Relaxed structures: I41/amd HfSiO4(100) on I41/a NbO2(100)

2 cells of HfSiO4(100) on 1 of NbO2(100), with [001] along [001]; the film is strained by +4.4% and +0.4% in the plane and −0.6% along its normal. The learned potential PET-MAD placed the film on the substrate, for up to three pairs of terminations. DFT then relaxed up to 6 Å on each side of the interface, with the rest of the substrate held and the rest of the film rigid, and the same atoms of each slab alone.

The strained slab of I41/amd HfSiO4(100) alone (24 Hf, 96 O and 24 Si atoms), relaxed in r2SCAN+rVV10:
144
Lattice="5.9858 0 0 0 13.6852 0 0 0 32" pbc="T T F"
O 1.891 1.954 6.693
O 0.887 5.375 6.693
O 1.891 8.797 6.693
O 0.887 12.218 6.693
O 5.505 0.742 7.729
Si 0.652 1.954 7.734
O 5.505 3.166 7.729
O 3.258 4.163 7.729
Si 2.126 5.375 7.735
O 3.258 6.588 7.729
O 5.505 7.584 7.729
Si 0.652 8.796 7.735
O 5.505 10.009 7.729
O 3.258 11.005 7.729
Si 2.126 12.218 7.735
O 3.258 13.43 7.729
Hf 3.562 1.954 7.893
Hf 5.201 5.375 7.893
Hf 3.562 8.797 7.893
Hf 5.201 12.218 7.893
O 1.665 1.954 9.07
O 1.113 5.376 9.07
O 1.665 8.797 9.07
O 1.113 12.219 9.07
O 4.022 1.955 9.911
O 4.742 5.376 9.911
O 4.022 8.797 9.911
O 4.742 12.219 9.911
O 0.218 0.709 11.114
Hf 2.128 1.955 11.109
Si 5.148 1.955 11.111
O 0.218 3.201 11.113
O 2.559 4.13 11.114
Hf 0.649 5.376 11.109
Si 3.615 5.376 11.111
O 2.559 6.622 11.114
O 0.218 7.551 11.113
Hf 2.128 8.797 11.109
Si 5.148 8.798 11.111
O 0.218 10.043 11.113
O 2.559 10.973 11.114
Hf 0.649 12.219 11.109
Si 3.615 12.219 11.111
O 2.559 13.465 11.114
O 4.044 1.956 12.313
O 4.719 5.376 12.313
O 4.044 8.799 12.313
O 4.719 12.218 12.313
O 1.727 1.955 13.17
O 1.051 5.378 13.17
O 1.727 8.797 13.17
O 1.051 12.22 13.17
O 5.531 0.721 14.371
Si 0.615 1.955 14.371
Hf 3.627 1.955 14.371
O 5.532 3.19 14.371
O 3.231 4.141 14.37
Si 2.163 5.377 14.371
Hf 5.136 5.377 14.371
O 3.232 6.612 14.371
O 5.531 7.564 14.371
Si 0.615 8.798 14.371
Hf 3.627 8.798 14.371
O 5.532 10.033 14.371
O 3.231 10.983 14.37
Si 2.163 12.219 14.371
Hf 5.136 12.219 14.371
O 3.232 13.454 14.371
O 1.726 1.954 15.572
O 1.051 5.377 15.572
O 1.726 8.797 15.572
O 1.051 12.22 15.572
O 4.044 1.956 16.429
O 4.72 5.376 16.429
O 4.044 8.799 16.429
O 4.72 12.219 16.429
O 0.238 0.719 17.63
Hf 2.143 1.955 17.63
Si 5.155 1.955 17.63
O 0.239 3.19 17.63
O 2.538 4.143 17.63
Hf 0.634 5.377 17.63
Si 3.608 5.376 17.63
O 2.54 6.611 17.63
O 0.238 7.562 17.63
Hf 2.143 8.798 17.63
Si 5.155 8.798 17.63
O 0.239 10.033 17.63
O 2.538 10.985 17.63
Hf 0.634 12.219 17.63
Si 3.608 12.219 17.63
O 2.54 13.454 17.63
O 4.044 1.956 18.831
O 4.719 5.376 18.831
O 4.044 8.799 18.831
O 4.719 12.218 18.831
O 1.727 1.955 19.688
O 1.051 5.378 19.688
O 1.727 8.797 19.688
O 1.051 12.22 19.688
O 5.551 0.709 20.884
Si 0.621 1.954 20.889
Hf 3.645 1.957 20.895
O 5.551 3.198 20.883
O 3.212 4.131 20.884
Si 2.156 5.376 20.889
Hf 5.118 5.378 20.894
O 3.212 6.621 20.884
O 5.551 7.552 20.884
Si 0.621 8.796 20.889
Hf 3.645 8.799 20.895
O 5.551 10.041 20.883
O 3.212 10.974 20.884
Si 2.156 12.218 20.889
Hf 5.118 12.22 20.894
O 3.212 13.463 20.884
O 1.745 1.955 22.092
O 1.031 5.375 22.09
O 1.745 8.798 22.092
O 1.031 12.218 22.09
O 4.106 1.955 22.932
O 4.659 5.375 22.933
O 4.106 8.797 22.932
O 4.659 12.217 22.933
Hf 2.216 1.954 24.106
Hf 0.56 5.375 24.106
Hf 2.216 8.797 24.106
Hf 0.56 12.218 24.106
O 0.265 0.738 24.277
Si 5.121 1.953 24.27
O 0.264 3.17 24.277
O 2.513 4.158 24.277
Si 3.642 5.373 24.27
O 2.514 6.588 24.276
O 0.265 7.58 24.277
Si 5.121 8.796 24.27
O 0.264 10.012 24.277
O 2.513 11.001 24.277
Si 3.642 12.216 24.27
O 2.514 13.431 24.276
O 3.886 1.953 25.313
O 4.876 5.375 25.315
O 3.886 8.796 25.313
O 4.876 12.218 25.315

The interface (24 Hf, 64 Nb, 224 O and 24 Si atoms), relaxed in r2SCAN+rVV10:
336
Lattice="5.9858 0 0 0 13.6852 0 0 0 60.48" pbc="T T F"
O 2.233 5.157 7.15
O 5.246 5.159 7.114
O 5.226 12.002 7.114
O 2.253 11.996 7.15
O 0.7 0.311 8.173
O 0.696 3.177 8.204
O 3.791 7.154 8.175
O 3.791 10.02 8.205
O 3.783 0.438 8.271
O 3.759 3.042 8.304
Nb 3.761 5 8.273
Nb 0.733 5.329 8.333
O 0.705 7.281 8.272
O 0.723 9.885 8.306
Nb 0.722 11.843 8.272
Nb 3.751 12.172 8.334
Nb 2.052 1.737 8.612
Nb 2.44 8.581 8.607
Nb 5.388 1.738 8.784
Nb 5.089 8.579 8.789
O 5.229 5.137 9.734
O 2.248 5.172 9.749
O 2.238 12.019 9.748
O 5.244 11.978 9.734
O 2.506 1.6 10.406
O 1.983 8.455 10.404
O 5.174 1.679 10.594
O 5.3 8.516 10.599
Nb 0.946 1.758 11.822
O 3.784 3.545 11.824
O 0.76 3.716 11.781
Nb 2.452 5.073 11.795
O 0.725 6.392 11.832
O 3.836 6.625 11.833
Nb 3.54 8.605 11.82
O 0.708 10.391 11.825
O 3.723 10.561 11.779
Nb 2.036 11.924 11.795
O 3.765 13.233 11.832
O 0.636 13.468 11.833
Nb 3.626 1.474 12.009
Nb 5.11 5.058 12.006
Nb 0.864 8.317 12.007
Nb 5.362 11.897 12.007
O 5.222 1.717 13.235
O 5.253 8.56 13.235
O 2.31 1.705 13.423
O 2.179 8.548 13.423
O 2.179 5.137 13.761
O 2.31 11.98 13.761
O 5.253 5.126 13.949
O 5.222 11.968 13.949
Nb 5.391 1.716 15.154
Nb 5.084 8.559 15.154
O 0.683 0.169 15.297
O 3.756 0.357 15.309
O 3.749 3.09 15.306
O 0.698 3.247 15.301
Nb 3.562 5.001 15.303
Nb 0.902 5.28 15.308
O 3.807 7.011 15.297
O 0.733 7.2 15.309
O 0.74 9.933 15.306
O 3.792 10.089 15.301
Nb 0.927 11.843 15.303
Nb 3.587 12.123 15.308
Nb 2.066 1.711 15.434
Nb 2.424 8.554 15.434
O 5.246 5.128 16.682
O 5.229 11.971 16.682
O 2.194 5.133 16.838
O 2.295 11.976 16.838
O 5.187 1.71 17.188
O 5.288 8.552 17.188
O 2.253 1.714 17.345
O 2.236 8.557 17.345
Nb 5.059 5.131 18.592
Nb 5.416 11.974 18.592
Nb 3.895 1.562 18.718
Nb 0.569 1.842 18.723
O 3.69 3.596 18.725
O 0.756 3.753 18.72
O 0.763 6.486 18.717
O 3.676 6.674 18.729
Nb 0.595 8.405 18.718
Nb 3.92 8.685 18.723
O 0.799 10.439 18.725
O 3.733 10.595 18.72
O 3.726 13.328 18.717
O 0.814 13.516 18.729
Nb 2.398 5.126 18.872
Nb 2.091 11.969 18.872
O 2.26 1.717 20.078
O 2.229 8.56 20.078
O 5.172 1.705 20.265
O 5.303 8.548 20.265
O 5.303 5.137 20.603
O 5.172 11.98 20.603
O 2.229 5.126 20.791
O 2.26 11.968 20.791
Nb 2.091 1.716 21.997
Nb 2.398 8.559 21.997
O 0.814 0.169 22.14
O 3.733 3.09 22.149
O 0.799 3.247 22.144
Nb 3.92 5.001 22.146
O 3.676 7.011 22.14
O 0.756 9.933 22.149
O 3.69 10.089 22.144
Nb 0.569 11.843 22.146
O 3.726 0.357 22.151
Nb 0.595 5.28 22.151
O 0.763 7.2 22.151
Nb 3.895 12.123 22.151
Nb 5.416 1.711 22.276
Nb 5.059 8.554 22.276
O 2.236 5.128 23.524
O 2.253 11.971 23.524
O 5.288 5.133 23.681
O 5.187 11.976 23.681
O 2.295 1.71 24.03
O 2.194 8.552 24.03
O 5.229 1.714 24.187
O 5.246 8.557 24.187
Nb 2.424 5.131 25.435
Nb 2.066 11.974 25.435
Nb 3.587 1.562 25.561
Nb 0.927 1.842 25.566
O 3.792 3.596 25.567
O 0.74 3.753 25.563
O 0.733 6.486 25.56
O 3.807 6.674 25.572
Nb 0.902 8.405 25.561
Nb 3.562 8.685 25.566
O 0.698 10.439 25.567
O 3.749 10.595 25.563
O 3.756 13.328 25.56
O 0.683 13.516 25.572
Nb 5.084 5.126 25.715
Nb 5.391 11.969 25.715
O 5.222 1.717 26.92
O 5.253 8.56 26.92
O 2.31 1.705 27.108
O 2.179 8.548 27.108
O 2.179 5.137 27.446
O 2.31 11.98 27.446
O 5.253 5.126 27.634
O 5.222 11.968 27.634
Nb 5.358 1.707 28.826
O 0.669 0.18 28.939
O 3.795 6.965 28.948
Nb 0.932 11.823 28.927
Nb 3.562 5.025 28.968
Nb 0.91 5.283 29.015
O 0.743 7.17 29.021
Nb 5.085 8.548 28.984
O 0.738 9.943 28.979
O 3.835 10.156 29.015
Nb 3.574 12.075 28.975
Nb 2.045 1.709 29.056
O 3.741 3.026 29.087
O 0.667 3.225 29.053
Nb 2.451 8.558 29.099
O 3.769 0.384 29.153
O 5.291 12.016 30.279
O 5.168 5.147 30.353
O 2.267 5.096 30.54
O 2.226 12.004 30.531
O 2.103 1.556 31.056
O 5.489 1.631 31.107
O 2.048 8.579 31.057
O 5.521 8.571 31.069
Nb 3.813 1.545 32.023
Nb 3.783 8.631 31.964
O 3.811 3.54 32.116
Nb 5.367 11.964 32.095
Nb 5.131 5.1 32.228
O 3.744 6.67 32.245
O 3.801 10.673 32.381
Nb 2.07 11.924 32.485
O 3.767 13.232 32.533
O 0.703 3.728 32.573
Nb 2.513 5.069 32.577
O 0.769 6.435 32.565
O 0.64 10.496 32.637
O 0.698 13.402 32.664
Nb 0.811 1.8 32.817
Nb 0.796 8.369 32.789
O 2.513 8.757 33.45
O 2.583 1.857 33.466
O 5.017 1.679 33.678
O 5.02 8.52 33.67
O 1.932 4.961 34.652
O 1.953 11.816 34.654
O 0.961 1.403 34.858
O 0.966 8.082 34.867
O 5.61 10.548 35.73
O 5.556 12.954 35.711
Hf 5.156 1.528 35.845
O 5.62 3.689 35.764
Si 0.71 4.931 35.782
O 5.556 6.112 35.759
Hf 5.162 8.332 35.815
Si 0.723 11.776 35.77
O 3.309 0.275 35.861
Si 2.225 1.51 35.884
O 3.276 2.772 35.91
Hf 3.683 4.927 35.883
O 3.321 7.136 35.851
Si 2.224 8.357 35.864
O 3.267 9.636 35.893
Hf 3.703 11.758 35.964
O 1.757 4.959 37.045
O 1.156 1.511 37.138
O 1.167 8.417 37.131
O 1.752 11.8 37.051
O 4.771 1.516 37.932
O 4.103 4.945 37.927
O 4.776 8.376 37.923
O 4.103 11.788 37.936
Hf 0.682 1.537 39.135
Si 3.661 1.524 39.136
O 2.61 2.775 39.148
O 0.284 3.708 39.133
Si 5.209 4.949 39.136
Hf 2.195 4.951 39.127
O 0.285 6.19 39.13
O 2.612 7.126 39.139
Hf 0.685 8.364 39.125
Si 3.667 8.376 39.129
O 0.283 10.553 39.139
Hf 2.18 11.788 39.145
O 0.281 13.032 39.136
O 2.614 0.269 39.15
O 2.619 9.633 39.154
Si 5.215 11.792 39.154
O 4.773 1.527 40.336
O 4.097 4.95 40.336
O 4.773 8.37 40.336
O 4.097 11.792 40.336
O 1.104 1.529 41.193
O 1.78 4.948 41.192
O 1.104 8.371 41.193
O 1.78 11.791 41.192
O 3.284 0.292 42.393
Si 2.216 1.528 42.394
Hf 5.189 1.528 42.394
O 3.285 2.763 42.394
O 5.584 3.715 42.394
Si 0.668 4.949 42.393
Hf 3.68 4.949 42.394
O 5.586 6.184 42.393
O 3.284 7.134 42.393
Si 2.216 8.37 42.394
Hf 5.189 8.37 42.394
O 3.285 9.605 42.394
O 5.584 10.558 42.394
Si 0.668 11.791 42.393
Hf 3.68 11.792 42.394
O 5.586 13.026 42.393
O 1.104 1.528 43.594
O 1.78 4.948 43.595
O 1.104 8.371 43.594
O 1.78 11.791 43.595
O 4.773 1.527 44.451
O 4.097 4.95 44.452
O 4.773 8.37 44.451
O 4.097 11.793 44.452
O 2.591 0.294 45.653
Hf 0.688 1.528 45.653
Si 3.661 1.528 45.652
O 2.593 2.762 45.652
O 0.291 3.713 45.652
Hf 2.197 4.949 45.653
Si 5.209 4.949 45.653
O 0.292 6.184 45.653
O 2.591 7.136 45.653
Hf 0.688 8.37 45.653
Si 3.661 8.37 45.652
O 2.593 9.605 45.652
O 0.291 10.556 45.652
Hf 2.197 11.792 45.653
Si 5.209 11.792 45.653
O 0.292 13.027 45.653
O 4.773 1.527 46.854
O 4.097 4.95 46.853
O 4.773 8.37 46.854
O 4.097 11.792 46.853
O 1.104 1.529 47.711
O 1.78 4.948 47.71
O 1.104 8.371 47.711
O 1.78 11.791 47.71
O 3.265 0.282 48.906
Si 2.209 1.527 48.912
Hf 5.171 1.529 48.917
O 3.265 2.772 48.907
O 5.604 3.703 48.906
Si 0.675 4.947 48.912
Hf 3.698 4.95 48.917
O 5.604 6.192 48.906
O 3.265 7.125 48.906
Si 2.209 8.37 48.912
Hf 5.171 8.371 48.917
O 3.265 9.615 48.907
O 5.604 10.546 48.906
Si 0.675 11.79 48.912
Hf 3.698 11.793 48.917
O 5.604 13.034 48.906
O 1.084 1.526 50.113
O 1.798 4.949 50.114
O 1.084 8.369 50.113
O 1.798 11.791 50.114
O 4.712 1.526 50.955
O 4.159 4.949 50.955
O 4.712 8.368 50.955
O 4.159 11.791 50.955
Hf 0.613 1.526 52.129
Hf 2.269 4.948 52.129
Hf 0.613 8.369 52.129
Hf 2.269 11.791 52.129
O 2.567 0.309 52.3
Si 3.696 1.524 52.292
O 2.567 2.739 52.299
O 0.318 3.732 52.3
Si 5.174 4.947 52.292
O 0.317 6.163 52.3
O 2.567 7.152 52.3
Si 3.696 8.367 52.292
O 2.567 9.582 52.299
O 0.318 10.574 52.3
Si 5.174 11.789 52.292
O 0.317 13.006 52.3
O 4.929 1.527 53.338
O 3.94 4.947 53.336
O 4.929 8.369 53.338
O 3.94 11.79 53.336
